Relaxed structures from a DFT study of these cases:
- MoCl5 adsorbed on a full inhibitor layer of hexanethiol (bound by HexSH + OH* → C6H13S* + H2O; 4.5 per nm²) on amorphous Al2O3 with 7.2 OH per nm²
- the reaction [C6H13S]* + MoCl5 → Cl* + [C6H13S]MoCl4 at a full inhibitor layer of hexanethiol (bound by HexSH + OH* → C6H13S* + H2O; 4.5 per nm²) on amorphous Al2O3 with 7.2 OH per nm²
- the reaction MoCl5 → MoCl4* + Cl* at a full inhibitor layer of hexanethiol (bound by HexSH + OH* → C6H13S* + H2O; 4.5 per nm²) on amorphous Al2O3 with 7.2 OH per nm²
- the reaction O-H* + MoCl5 → O-MoCl4* + HCl at a full inhibitor layer of hexanethiol (bound by HexSH + OH* → C6H13S* + H2O; 4.5 per nm²) on amorphous Al2O3 with 7.2 OH per nm²
- MoCl5 adsorbed on a full inhibitor layer of hexanethiol (bound by HexSH + OH* → C6H13S* + H2O; 4.5 per nm²), less one molecule per cell, on amorphous Al2O3 with 7.2 OH per nm²
- the reaction [C6H13S]* + MoCl5 → Cl* + [C6H13S]MoCl4 at a full inhibitor layer of hexanethiol (bound by HexSH + OH* → C6H13S* + H2O; 4.5 per nm²), less one molecule per cell, on amorphous Al2O3 with 7.2 OH per nm²
- the reaction MoCl5 → MoCl4* + Cl* at a full inhibitor layer of hexanethiol (bound by HexSH + OH* → C6H13S* + H2O; 4.5 per nm²), less one molecule per cell, on amorphous Al2O3 with 7.2 OH per nm²
- the reaction O-H* + MoCl5 → O-MoCl4* + HCl at a full inhibitor layer of hexanethiol (bound by HexSH + OH* → C6H13S* + H2O; 4.5 per nm²), less one molecule per cell, on amorphous Al2O3 with 7.2 OH per nm²

They can include metastable forms and reference structures, such as a clean host or a free molecule. Learned potentials proposed many of the starting structures, and made any amorphous part.

A slab (Al36C24Cl5H62MoO57S4, net moment 1 μB), relaxed in r2SCAN+rVV10 with the first 52 atoms held:
189
Lattice="10.3634 0 0 -0.0736 10.699 0 0 0 32.5" pbc="T T F"
H 0.559 4.656 6
H 9.607 0.713 6.199
H 5.632 10.403 6.731
O 0.467 5.129 6.829
O 9.748 10.666 6.761
H 9.216 6.821 7.071
O 5.081 10.394 7.52
H 5.85 3.325 7.611
H 1.074 0.032 7.696
O 8.667 6.339 7.703
O 9.895 2.857 7.856
O 7.309 9.059 7.923
O 7.394 1.112 8.008
O 5.21 2.731 8.013
O 2.407 3.369 8.13
Al 9.449 4.684 8.081
Al 1.776 5.05 8.104
O 2.843 6.349 8.106
Al 8.641 10.293 8.097
O 1.708 0.529 8.281
Al 1.059 2.227 8.485
Al 5.694 1.061 8.626
O 7.882 4.029 8.639
O 9.609 8.793 8.656
Al 8.473 2.212 8.85
Al 5.698 9.097 8.78
Al 8.071 7.672 8.858
O 3.776 9.044 9.201
Al 3.864 3.176 9.336
O 0.419 4.942 9.326
O 9.387 0.712 9.424
Al 3.141 7.388 9.432
O 4.031 1.361 9.509
O 6.329 7.542 9.528
Al 2.936 10.63 9.5
O 5.972 10.427 9.972
Al 6.879 4.149 10.114
O 0.801 2.328 10.245
O 5.134 4.168 10.174
Al 10.305 8.272 10.16
O 1.593 7.613 10.329
O 9.011 7.104 10.36
O 7.605 2.534 10.503
O 2.728 4.054 10.619
Al 0.226 0.58 10.739
O 4.096 6.629 10.674
Al 0.954 4.024 10.781
O 1.936 10.629 10.955
O 7.274 5.504 11.122
Al 5.875 6.843 11.183
O 9.971 9.604 11.252
Al 4.009 4.947 11.604
Al 8.897 5.919 11.715
Al 5.925 10.106 11.665
O 10.021 4.487 11.929
Al 1.972 7.211 12.033
Al 8.065 1.882 12.09
O 9.775 1.342 12.213
O 6.407 8.48 12.26
O 6.943 0.589 12.598
O 2.452 5.61 12.562
O 5.196 6.04 12.638
O 0.301 7.424 12.649
O 4.621 3.587 12.684
Al 2.616 10.412 12.665
O 4.476 10.523 12.671
O 2.72 8.55 12.942
Al 10.125 9.129 12.916
O 2.41 1.51 13.146
O 7.736 3.215 13.177
Al 0.65 1.362 13.508
O 8.584 5.957 13.47
O 0.882 10.32 13.55
Al 3.62 2.617 13.757
Al 6.091 3.473 13.789
Al 9.38 4.254 13.866
O 8.842 8.595 13.938
Al 5.685 0.422 14.009
Al 7.101 8.535 13.996
Al 2.156 5.238 14.294
Al 5.067 6.204 14.343
O 5.186 2.011 14.428
O -0.014 2.698 14.401
Al 9.872 6.925 14.401
O 0.452 5.381 14.515
Al 2.652 8.184 14.704
O 2.803 3.735 14.773
O 5.937 4.789 14.924
O 3.356 6.553 14.855
O 6.389 7.231 14.935
O 6.677 10.047 14.955
O 0.94 7.969 15.173
H 0.137 2.775 15.399
O 8.472 4.3 15.413
S 3.658 9.964 15.511
Al 7.425 5.751 15.599
H 0.531 8.673 15.737
O 8.876 6.818 15.958
H 3.117 3.277 16.142
O 7.429 1.77 16.269
H 8.822 7.661 16.449
Al 7.498 0.091 16.456
S 9.434 9.816 16.705
Al 8.198 3.221 16.767
H 4.416 7.314 17.053
Cl 3.568 2.692 17.293
C 3.302 10.029 17.318
H 2.551 0.032 17.428
H 2.151 8.208 17.437
S 10.242 2.658 17.482
S 6.827 4.913 17.727
H 0.058 5.058 17.758
H 4.178 10.497 17.759
H 1.612 4.227 17.913
C 3.002 8.682 17.947
C 4.144 7.677 18.048
O 6.645 10.474 18.11
C 0.563 4.2 18.209
H 0.595 10.637 18.325
H 5.038 8.177 18.444
C 10.004 10.117 18.419
H 4.32 5.604 18.66
H 0.405 8.123 18.739
H 2.707 6.261 18.825
H 9.405 0.129 18.889
H 8.734 5.837 18.94
C 3.771 6.501 18.962
H 2.641 8.9 18.957
C 7.664 5.756 19.131
H 7.248 6.767 19.155
C 10.145 8.861 19.254
H 9.165 8.398 19.398
Cl 5.557 2.312 19.638
C 0.435 4.179 19.724
Mo 6.454 0.219 19.795
H 1.012 2.123 19.979
H 9.746 4.044 19.99
H 0.73 5.165 20.106
H 2.318 3.264 20.235
H 7.667 3.968 20.316
C 1.252 3.098 20.421
C 7.361 5.013 20.42
C 4.049 6.788 20.435
H 1.334 9.761 20.45
H 6.278 4.988 20.567
H 5.112 7.022 20.55
C 0.391 9.218 20.607
Cl 4.305 10.34 20.596
H 3.521 7.693 20.749
Cl 8.233 1.299 20.787
H 1.284 7.299 20.925
Cl 7.125 9.057 20.967
H 4.158 4.707 21.055
H 10.086 9.916 21.117
H 2.595 5.456 21.341
C 3.671 5.639 21.355
H 9.116 5.624 21.498
C 0.651 8.001 21.48
C 8.031 5.609 21.646
H 10.066 7.486 21.661
H 7.719 6.651 21.776
H 3.72 2.406 21.875
C 0.957 3.046 21.917
H 10.246 2.868 22.049
H 1.634 1.018 22.147
H 1.157 4.026 22.37
H 3.956 5.848 22.388
H 2.212 8.921 22.644
C 1.741 1.975 22.672
C 3.22 2.303 22.839
H 8.001 3.774 22.767
C 1.303 8.333 22.819
C 7.721 4.825 22.914
H 6.638 4.827 23.094
H 1.628 7.402 23.296
H 0.052 10.039 23.346
H 3.737 1.516 23.391
H 3.349 3.241 23.385
H 1.293 1.832 23.661
C 0.372 9.083 23.766
H 9.524 5.39 23.931
H 9.837 8.494 23.967
C 8.446 5.378 24.134
H 8.152 6.423 24.283
H 0.859 9.29 24.72
H 8.477 3.537 25.277
C 8.17 4.578 25.4
H 7.104 4.582 25.639
H 8.706 4.985 26.258

A slab (Al36C24Cl4H61MoO57S4, net moment 1 μB), relaxed in r2SCAN+rVV10 with the first 52 atoms held:
187
Lattice="10.3634 0 0 -0.0736 10.699 0 0 0 32.5" pbc="T T F"
H 0.559 4.656 6
H 9.607 0.713 6.199
H 5.632 10.403 6.731
O 0.467 5.129 6.829
O 9.748 10.666 6.761
H 9.216 6.821 7.071
O 5.081 10.394 7.52
H 5.85 3.325 7.611
H 1.074 0.032 7.696
O 8.667 6.339 7.703
O 9.895 2.857 7.856
O 7.309 9.059 7.923
O 7.394 1.112 8.008
O 5.21 2.731 8.013
O 2.407 3.369 8.13
Al 9.449 4.684 8.081
Al 1.776 5.05 8.104
O 2.843 6.349 8.106
Al 8.641 10.293 8.097
O 1.708 0.529 8.281
Al 1.059 2.227 8.485
Al 5.694 1.061 8.626
O 7.882 4.029 8.639
O 9.609 8.793 8.656
Al 8.473 2.212 8.85
Al 5.698 9.097 8.78
Al 8.071 7.672 8.858
O 3.776 9.044 9.201
Al 3.864 3.176 9.336
O 0.419 4.942 9.326
O 9.387 0.712 9.424
Al 3.141 7.388 9.432
O 4.031 1.361 9.509
O 6.329 7.542 9.528
Al 2.936 10.63 9.5
O 5.972 10.427 9.972
Al 6.879 4.149 10.114
O 0.801 2.328 10.245
O 5.134 4.168 10.174
Al 10.305 8.272 10.16
O 1.593 7.613 10.329
O 9.011 7.104 10.36
O 7.605 2.534 10.503
O 2.728 4.054 10.619
Al 0.226 0.58 10.739
O 4.096 6.629 10.674
Al 0.954 4.024 10.781
O 1.936 10.629 10.955
O 7.274 5.504 11.122
Al 5.875 6.843 11.183
O 9.971 9.604 11.252
Al 4.009 4.947 11.604
Al 8.892 5.923 11.716
Al 5.934 10.097 11.656
O 10.02 4.494 11.929
Al 1.969 7.207 12.036
Al 8.077 1.892 12.084
O 9.783 1.348 12.208
O 6.422 8.475 12.246
O 6.951 0.598 12.57
O 2.455 5.612 12.568
O 5.199 6.04 12.638
O 4.614 3.581 12.697
O 0.298 7.435 12.656
Al 2.628 10.417 12.677
O 4.491 10.514 12.672
O 2.715 8.552 12.937
Al 10.126 9.142 12.921
O 2.44 1.51 13.158
O 7.737 3.217 13.172
Al 0.679 1.382 13.485
O 8.578 5.964 13.474
O 0.881 10.335 13.555
Al 3.611 2.647 13.827
Al 6.09 3.483 13.773
Al 9.406 4.265 13.855
O 8.842 8.614 13.949
Al 5.706 0.46 13.955
Al 7.099 8.534 13.983
Al 2.17 5.216 14.312
Al 5.061 6.205 14.346
O 0.01 2.715 14.371
Al 9.876 6.938 14.399
O 5.205 2.019 14.458
O 0.458 5.401 14.508
Al 2.642 8.188 14.698
O 2.797 3.739 14.826
O 5.952 4.794 14.911
O 3.358 6.567 14.861
O 6.388 7.237 14.927
O 6.654 10.059 14.908
O 0.925 8 15.181
H 0.213 2.806 15.356
O 8.5 4.289 15.401
Al 7.441 5.741 15.553
S 3.622 9.957 15.551
H 0.534 8.673 15.782
O 8.88 6.805 15.945
O 7.525 1.761 16.31
Al 7.438 0.078 16.422
H 8.814 7.617 16.486
Al 8.282 3.229 16.772
S 9.263 9.68 16.923
H 4.317 7.558 17.131
H 1.888 10.57 17.09
C 2.863 10.097 17.224
S -0.002 2.67 17.436
H 0.326 5.067 17.522
H 1.957 8.158 17.501
S 6.887 4.948 17.711
H 3.566 0.108 17.757
H 1.814 4.159 17.826
O 6.255 10.491 17.875
C 2.74 8.773 17.965
C 0.75 4.221 18.071
C 3.996 7.918 18.113
H 0.349 0.062 18.533
H 4.824 8.524 18.493
Cl 4.785 2.384 18.642
C 9.737 10.155 18.635
H 4.457 5.922 18.81
H 8.802 5.983 18.813
H 7.35 6.99 18.839
H 2.758 6.331 18.897
H 9.048 0.116 19.04
C 7.724 5.971 18.985
H 2.363 9.025 18.961
C 3.766 6.735 19.059
H 0.259 8.237 19.095
Mo 5.951 0.534 19.415
C 0.537 4.341 19.574
C 9.974 8.983 19.567
H 9.83 4.259 19.789
H 9.027 8.485 19.787
H 0.841 5.348 19.893
H 1.101 2.305 19.967
Cl 7.603 1.953 20.088
H 2.367 3.474 20.289
C 1.291 3.299 20.39
H 7.602 4.383 20.406
C 7.366 5.447 20.364
Cl 4 0.022 20.522
H 6.284 5.517 20.5
C 3.945 7.107 20.528
H 1.167 10.046 20.603
H 4.973 7.455 20.678
H 3.313 7.963 20.781
C 0.252 9.494 20.856
Cl 6.852 9.678 20.856
H 4.233 5.07 21.228
H 9.167 6.088 21.337
H 1.173 7.614 21.311
H 9.94 10.222 21.319
H 2.592 5.664 21.418
C 3.643 5.956 21.474
C 8.085 6.152 21.501
H 7.831 7.218 21.506
C 0.596 8.383 21.839
H 10.168 3.063 21.911
C 0.875 3.295 21.857
H 3.655 2.713 21.961
H 1.585 1.305 22.248
H 10.038 7.898 22.172
H 0.989 4.302 22.281
H 3.857 6.224 22.511
C 1.653 2.297 22.712
H 2.227 9.468 22.736
H 7.987 4.469 22.834
C 3.119 2.664 22.911
C 7.744 5.539 22.853
H 6.661 5.602 23.019
C 1.375 8.86 23.063
H 3.214 3.638 23.398
H 3.628 1.925 23.534
H 1.801 7.992 23.576
H 0.042 10.508 23.568
H 1.17 2.21 23.69
H 9.555 6.146 23.838
C 8.474 6.199 24.016
H 8.221 7.265 24.04
C 0.516 9.649 24.045
H 10.086 9.017 24.452
H 1.108 10.023 24.881
H 8.419 4.501 25.361
C 8.144 5.559 25.357
H 7.074 5.621 25.567
H 8.674 6.045 26.178

A slab (Al36C24H62O57S4), relaxed in r2SCAN+rVV10 with the first 52 atoms held:
183
Lattice="10.3634 0 0 -0.0736 10.699 0 0 0 32.5" pbc="T T F"
H 0.559 4.656 6
H 9.607 0.713 6.199
H 5.632 10.403 6.731
O 0.467 5.129 6.829
O 9.748 10.666 6.761
H 9.216 6.821 7.071
O 5.081 10.394 7.52
H 5.85 3.325 7.611
H 1.074 0.032 7.696
O 8.667 6.339 7.703
O 9.895 2.857 7.856
O 7.309 9.059 7.923
O 7.394 1.112 8.008
O 5.21 2.731 8.013
O 2.407 3.369 8.13
Al 9.449 4.684 8.081
Al 1.776 5.05 8.104
O 2.843 6.349 8.106
Al 8.641 10.293 8.097
O 1.708 0.529 8.281
Al 1.059 2.227 8.485
Al 5.694 1.061 8.626
O 7.882 4.029 8.639
O 9.609 8.793 8.656
Al 8.473 2.212 8.85
Al 5.698 9.097 8.78
Al 8.071 7.672 8.858
O 3.776 9.044 9.201
Al 3.864 3.176 9.336
O 0.419 4.942 9.326
O 9.387 0.712 9.424
Al 3.141 7.388 9.432
O 4.031 1.361 9.509
O 6.329 7.542 9.528
Al 2.936 10.63 9.5
O 5.972 10.427 9.972
Al 6.879 4.149 10.114
O 0.801 2.328 10.245
O 5.134 4.168 10.174
Al 10.305 8.272 10.16
O 1.593 7.613 10.329
O 9.011 7.104 10.36
O 7.605 2.534 10.503
O 2.728 4.054 10.619
Al 0.226 0.58 10.739
O 4.096 6.629 10.674
Al 0.954 4.024 10.781
O 1.936 10.629 10.955
O 7.274 5.504 11.122
Al 5.875 6.843 11.183
O 9.971 9.604 11.252
Al 4.009 4.947 11.604
Al 5.895 10.115 11.647
Al 8.895 5.926 11.696
O 10.028 4.501 11.919
Al 1.969 7.221 12.041
Al 8.057 1.869 12.084
O 6.429 8.483 12.184
O 9.75 1.29 12.255
O 6.849 0.659 12.536
O 2.46 5.62 12.554
O 5.218 5.993 12.641
O 4.434 10.519 12.629
O 4.546 3.574 12.74
O 0.292 7.415 12.655
Al 2.576 10.397 12.686
Al 10.092 9.085 12.899
O 2.752 8.513 12.974
O 7.724 3.188 13.197
O 2.342 1.398 13.359
O 8.605 5.94 13.444
O 0.905 10.173 13.549
Al 0.424 1.161 13.758
Al 3.538 2.594 13.82
Al 6.063 3.478 13.759
Al 9.479 4.338 13.787
Al 7.064 8.522 13.922
Al 5.6 0.424 13.97
O 8.838 8.576 14.003
O 0.246 2.885 14.341
Al 2.199 5.297 14.288
Al 5.139 6.24 14.36
Al 9.8 6.935 14.446
O 5.158 2.019 14.499
O 0.486 5.468 14.512
H 1.184 3.234 14.618
Al 2.674 8.191 14.737
O 2.609 3.701 14.767
O 6.776 10.132 14.751
O 6.048 4.8 14.929
O 3.385 6.547 14.88
O 6.173 7.469 14.905
O 9.548 0.829 15.102
O 0.948 7.968 15.279
O 8.69 4.05 15.432
S 3.85 9.87 15.662
Al 8.139 0.023 15.818
Al 9.341 2.494 15.94
Al 7.519 5.283 15.92
H 0.607 8.654 15.868
O 8.756 6.631 15.954
H 2.951 1.316 16.184
O 7.728 1.668 16.427
H 8.534 7.418 16.505
H 1.838 0.025 16.6
C 2.885 0.331 16.653
H 0.956 4.626 16.73
H 7.11 2.022 17.075
H 5.462 0.399 17.527
S 8.148 9.24 17.471
S 0.253 2.548 17.758
H 3.018 3.615 17.785
C 0.961 4.252 17.752
H 0.905 8.994 17.828
S 6.608 5.012 17.915
H 4.831 1.989 17.977
C 3.387 0.387 18.087
C 4.807 0.922 18.236
H 2.76 5.29 18.232
H 0.292 4.89 18.335
C 2.356 4.277 18.354
H 3.263 10.083 18.519
H 9.801 0.039 18.583
H 2.688 1.019 18.646
H 8.68 6.06 18.609
H 10.293 7.728 18.552
C 0.266 8.761 18.69
C 9.43 9.696 18.711
C 8.029 5.296 19.04
H 2.838 8.02 18.978
H 7.409 0.929 19.051
H 8.593 4.364 19.095
C 5.359 0.701 19.64
H 8.92 9.621 19.673
H 6.716 2.376 19.765
C 2.369 3.906 19.832
H 5.321 10.319 19.829
C 6.751 1.282 19.854
H 1.918 6.862 19.915
C 2.295 7.893 19.923
H 2.035 2.868 19.951
H 4.485 3.511 19.96
C 1.109 8.852 19.957
H 1.464 9.881 20.093
H 7.126 6.736 20.341
H 4.667 1.121 20.382
H 1.623 4.517 20.359
H 4.038 5.133 20.418
C 7.559 5.733 20.417
C 3.724 4.085 20.502
H 6.751 5.071 20.744
H 0.471 8.63 20.82
H 9.571 3.803 20.906
H 4.144 7.429 20.908
H 9.536 6.294 21.097
C 3.269 8.062 21.086
H 3.639 9.094 21.098
C 7.353 0.879 21.193
H 8.366 1.267 21.312
H 7.32 10.489 21.286
C 8.681 5.702 21.454
C 9.144 4.288 21.793
H 6.751 1.251 22.028
H 3.432 2.608 22.034
C 3.708 3.667 21.967
H 8.27 3.688 22.073
H 5.841 3.358 22.172
H 0.693 2.348 22.338
H 8.335 6.189 22.373
H 2.253 6.702 22.433
C 2.662 7.717 22.44
H 2.915 4.213 22.489
H 0.669 4.85 22.649
C 5.034 3.895 22.676
H 5.301 4.955 22.683
H 1.85 8.396 22.705
C 10.167 4.235 22.92
C 0.256 2.814 23.225
H 3.407 7.77 23.235
H 9.773 2.197 23.539
H 5.001 3.553 23.712
H 9.741 4.693 23.819
H 1.004 2.785 24.018

A slab (Al36C18ClH49O57S3), relaxed in r2SCAN+rVV10 with the first 52 atoms held:
164
Lattice="10.3634 0 0 -0.0736 10.699 0 0 0 32.5" pbc="T T F"
H 0.559 4.656 6
H 9.607 0.713 6.199
H 5.632 10.403 6.731
O 0.467 5.129 6.829
O 9.748 10.666 6.761
H 9.216 6.821 7.071
O 5.081 10.394 7.52
H 5.85 3.325 7.611
H 1.074 0.032 7.696
O 8.667 6.339 7.703
O 9.895 2.857 7.856
O 7.309 9.059 7.923
O 7.394 1.112 8.008
O 5.21 2.731 8.013
O 2.407 3.369 8.13
Al 9.449 4.684 8.081
Al 1.776 5.05 8.104
O 2.843 6.349 8.106
Al 8.641 10.293 8.097
O 1.708 0.529 8.281
Al 1.059 2.227 8.485
Al 5.694 1.061 8.626
O 7.882 4.029 8.639
O 9.609 8.793 8.656
Al 8.473 2.212 8.85
Al 5.698 9.097 8.78
Al 8.071 7.672 8.858
O 3.776 9.044 9.201
Al 3.864 3.176 9.336
O 0.419 4.942 9.326
O 9.387 0.712 9.424
Al 3.141 7.388 9.432
O 4.031 1.361 9.509
O 6.329 7.542 9.528
Al 2.936 10.63 9.5
O 5.972 10.427 9.972
Al 6.879 4.149 10.114
O 0.801 2.328 10.245
O 5.134 4.168 10.174
Al 10.305 8.272 10.16
O 1.593 7.613 10.329
O 9.011 7.104 10.36
O 7.605 2.534 10.503
O 2.728 4.054 10.619
Al 0.226 0.58 10.739
O 4.096 6.629 10.674
Al 0.954 4.024 10.781
O 1.936 10.629 10.955
O 7.274 5.504 11.122
Al 5.875 6.843 11.183
O 9.971 9.604 11.252
Al 4.009 4.947 11.604
Al 5.903 10.118 11.648
Al 8.893 5.924 11.696
O 10.032 4.509 11.919
Al 1.967 7.224 12.044
Al 8.06 1.871 12.085
O 9.755 1.302 12.236
O 6.433 8.483 12.183
O 6.862 0.651 12.547
O 2.457 5.622 12.554
O 5.219 5.995 12.644
O 4.443 10.52 12.63
O 4.551 3.576 12.738
O 0.295 7.427 12.672
Al 2.582 10.399 12.688
Al 10.094 9.098 12.904
O 2.748 8.515 12.974
O 7.724 3.192 13.194
O 2.352 1.409 13.343
O 8.611 5.947 13.446
O 0.908 10.189 13.543
Al 0.44 1.187 13.728
Al 3.547 2.598 13.823
Al 6.067 3.485 13.754
Al 9.49 4.342 13.792
Al 7.06 8.515 13.92
Al 5.599 0.422 13.979
O 8.836 8.593 14.017
O 0.268 2.905 14.316
Al 2.2 5.302 14.291
Al 5.139 6.242 14.364
O 5.168 2.022 14.497
O 0.486 5.476 14.523
Al 9.803 6.943 14.45
H 1.202 3.248 14.605
Al 2.668 8.192 14.738
O 2.624 3.711 14.767
O 6.77 10.121 14.772
O 6.052 4.801 14.932
O 3.384 6.55 14.88
O 6.163 7.477 14.909
O 9.523 0.871 15.015
O 0.943 7.979 15.296
O 8.693 4.027 15.432
S 3.827 9.884 15.641
Al 8.182 0.014 15.753
Al 9.349 2.478 15.944
Al 7.516 5.238 15.945
H 0.608 8.62 15.939
O 8.728 6.619 15.956
H 2.953 1.282 16.326
H 1.745 0.01 16.428
O 7.755 1.6 16.472
H 8.488 7.387 16.496
C 2.785 0.253 16.653
H 1.046 4.573 16.713
H 7.155 1.926 17.151
Cl 8.775 9.404 17.322
S 0.295 2.505 17.727
C 1.026 4.199 17.734
H 3.075 3.534 17.804
S 6.619 4.926 17.935
H 5.163 10.695 17.899
C 3.099 0.103 18.13
H 2.833 5.215 18.235
H 4.629 1.613 18.266
H 0.357 4.847 18.305
C 2.414 4.208 18.359
H 2.877 9.758 18.429
C 4.507 0.548 18.506
H 2.361 0.702 18.673
H 8.704 4.211 18.899
H 8.597 5.98 18.885
C 8.044 5.059 19.088
H 6.948 0.209 19.722
C 2.4 3.851 19.84
C 4.812 0.307 19.978
H 2.026 2.828 19.964
H 4.479 3.323 20.05
H 6.36 1.78 20.239
H 4.584 9.943 20.2
H 1.671 4.497 20.349
C 6.225 0.7 20.386
H 4.138 5.002 20.389
H 9.728 3.212 20.519
C 3.75 3.986 20.532
C 7.544 5.038 20.523
H 4.089 0.855 20.597
H 6.795 4.246 20.617
H 7.023 5.977 20.735
H 9.456 5.526 21.416
H 8.393 2.661 21.504
C 9.223 3.378 21.477
C 8.651 4.791 21.545
H 0.892 1.489 21.562
C 6.524 0.325 21.832
C 3.67 3.672 22.023
H 6.39 9.942 21.969
H 7.522 0.644 22.137
H 3.294 2.65 22.156
H 5.757 3.167 22.356
H 5.803 0.784 22.512
C 0.388 1.648 22.519
H 2.92 4.327 22.48
H 8.244 4.96 22.549
H 9.953 0.906 22.593
C 10.192 3.062 22.608
H 0.652 3.784 22.59
H 5.368 4.856 22.668
C 4.992 3.835 22.76
H 1.107 1.445 23.314
H 9.686 3.201 23.57
H 4.886 3.611 23.823

A molecule (C6Cl4H13MoS, net moment 1 μB), relaxed in r2SCAN+rVV10:
25
C6Cl4H13MoS
C -0.111 0.717 3.185
C 0.363 -0.714 2.96
C 0.842 -0.987 1.536
C -0.241 -0.831 0.476
C 0.267 -1.166 -0.92
C -0.784 -1.046 -2.013
S -1.489 0.635 -2.158
H 0.666 1.433 2.904
H -0.357 0.891 4.233
H -1.001 0.948 2.598
H -0.445 -1.412 3.207
H 1.18 -0.936 3.652
H 1.672 -0.31 1.298
H 1.249 -2.002 1.481
H -0.622 0.195 0.482
H -1.092 -1.479 0.723
H 0.636 -2.198 -0.942
H 1.119 -0.529 -1.172
H -0.397 -1.337 -2.988
H -1.661 -1.657 -1.781
Mo -0.16 2.11 -3.186
Cl 1.345 3.043 -1.793
Cl -1.736 3.706 -2.611
Cl -0.637 2.428 -5.369
Cl 1.394 0.497 -3.801

A slab (Al36C24H62O57S4), relaxed in r2SCAN+rVV10 with the first 52 atoms held:
183
Lattice="10.3634 0 0 -0.0736 10.699 0 0 0 32.5" pbc="T T F"
H 0.559 4.656 6
H 9.607 0.713 6.199
H 5.632 10.403 6.731
O 0.467 5.129 6.829
O 9.748 10.666 6.761
H 9.216 6.821 7.071
O 5.081 10.394 7.52
H 5.85 3.325 7.611
H 1.074 0.032 7.696
O 8.667 6.339 7.703
O 9.895 2.857 7.856
O 7.309 9.059 7.923
O 7.394 1.112 8.008
O 5.21 2.731 8.013
O 2.407 3.369 8.13
Al 9.449 4.684 8.081
Al 1.776 5.05 8.104
O 2.843 6.349 8.106
Al 8.641 10.293 8.097
O 1.708 0.529 8.281
Al 1.059 2.227 8.485
Al 5.694 1.061 8.626
O 7.882 4.029 8.639
O 9.609 8.793 8.656
Al 8.473 2.212 8.85
Al 5.698 9.097 8.78
Al 8.071 7.672 8.858
O 3.776 9.044 9.201
Al 3.864 3.176 9.336
O 0.419 4.942 9.326
O 9.387 0.712 9.424
Al 3.141 7.388 9.432
O 4.031 1.361 9.509
O 6.329 7.542 9.528
Al 2.936 10.63 9.5
O 5.972 10.427 9.972
Al 6.879 4.149 10.114
O 0.801 2.328 10.245
O 5.134 4.168 10.174
Al 10.305 8.272 10.16
O 1.593 7.613 10.329
O 9.011 7.104 10.36
O 7.605 2.534 10.503
O 2.728 4.054 10.619
Al 0.226 0.58 10.739
O 4.096 6.629 10.674
Al 0.954 4.024 10.781
O 1.936 10.629 10.955
O 7.274 5.504 11.122
Al 5.875 6.843 11.183
O 9.971 9.604 11.252
Al 4.009 4.947 11.604
Al 5.888 10.105 11.645
Al 8.899 5.925 11.702
O 10.041 4.509 11.92
Al 1.952 7.228 12.044
Al 8.062 1.882 12.079
O 9.742 1.292 12.23
O 6.425 8.485 12.186
O 6.869 0.646 12.516
O 2.445 5.62 12.555
O 5.226 5.982 12.648
O 0.276 7.423 12.647
Al 2.57 10.393 12.698
O 4.448 10.531 12.678
O 4.509 3.609 12.788
Al 10.085 9.097 12.904
O 2.758 8.507 12.98
O 7.669 3.191 13.171
O 2.352 1.407 13.346
O 8.614 5.932 13.445
O 0.903 10.196 13.53
Al 0.41 1.204 13.738
Al 3.562 2.548 13.817
Al 6.06 3.537 13.771
Al 9.526 4.327 13.809
Al 5.677 0.489 13.932
Al 7.04 8.555 13.94
O 8.818 8.595 14.01
O 0.198 2.882 14.327
Al 2.163 5.318 14.278
Al 5.136 6.258 14.368
O 5.176 2.045 14.508
Al 9.765 6.943 14.458
O 0.478 5.495 14.556
Al 2.68 8.162 14.745
H 1.607 3.28 14.799
O 2.564 3.67 14.779
O 6.761 10.174 14.784
O 3.371 6.504 14.883
O 6.082 7.548 14.901
O 6.038 4.829 14.981
O 9.566 0.782 15.067
O 0.916 7.993 15.239
O 8.661 4.029 15.409
H 0.616 8.797 15.682
Al 8.181 0.022 15.823
S 3.736 9.806 15.791
Al 9.436 2.494 15.862
O 8.668 6.654 15.943
Al 7.534 5.226 15.987
H 1.668 0.127 16.365
O 7.839 1.66 16.493
H 8.413 7.428 16.494
C 2.446 10.456 16.942
H 7.231 2.095 17.099
H 2.973 0.631 17.413
H 1.557 8.561 17.492
S 8.468 9.328 17.515
S 0.505 2.781 17.551
H 6.157 10.027 17.786
C 2.006 9.432 17.98
S 6.822 4.89 18.053
H 8.95 6.031 18.372
H 3.915 8.506 18.361
H 10.138 0.655 18.48
C 7.007 9.956 18.471
H 1.196 9.889 18.557
H 7.342 0.259 18.823
C 10.334 1.646 18.893
C 3.084 8.936 18.93
C 8.168 5.679 19.045
H 9.395 2.01 19.324
H 2.137 7.045 19.318
H 6.369 8.072 19.265
H 2.004 1.312 19.476
H 7.712 6.553 19.506
H 3.494 9.785 19.491
H 9.447 4.067 19.632
C 6.646 9.063 19.64
C 2.531 7.891 19.895
C 1.056 1.582 19.957
C 8.777 4.786 20.111
H 5.737 9.48 20.091
H 8.633 8.522 20.291
H 1.212 2.582 20.378
H 7.251 3.304 20.397
H 4.404 6.948 20.36
H 1.674 8.314 20.436
H 0.427 10.311 20.648
H 9.415 5.427 20.737
C 7.717 8.952 20.716
C 3.554 7.38 20.899
C 7.779 4.054 20.997
C 0.767 0.587 21.077
H 7.984 9.959 21.059
H 7.008 4.751 21.346
H 2.608 5.473 21.311
H 2.823 0.076 21.429
H 6.981 7.103 21.513
H 3.952 8.228 21.468
H 10.252 0.91 21.65
H 9.391 2.916 21.832
C 2.975 6.347 21.855
C 7.249 8.096 21.889
C 1.959 0.419 22.013
H 7.385 1.518 22.15
C 8.46 3.377 22.182
H 6.324 8.521 22.299
H 2.242 1.398 22.42
H 2.134 6.763 22.419
H 3.721 6.003 22.575
H 9.227 7.613 22.593
H 5.652 3.247 22.658
H 1.31 9.184 22.75
C 7.607 2.316 22.87
H 8.76 4.139 22.913
C 8.272 7.955 23.012
H 8.87 10.043 23.155
C 1.642 10.146 23.158
C 6.303 2.856 23.442
H 3.711 9.557 23.438
H 8.19 1.848 23.67
H 7.941 7.17 23.699
C 8.483 9.247 23.793
H 0.814 10.514 23.773
H 5.75 2.077 23.971
C 2.874 9.94 24.028
H 6.494 3.667 24.15
H 7.538 9.597 24.22
H 3.268 0.184 24.479
H 9.191 9.109 24.612
H 2.685 9.231 24.835
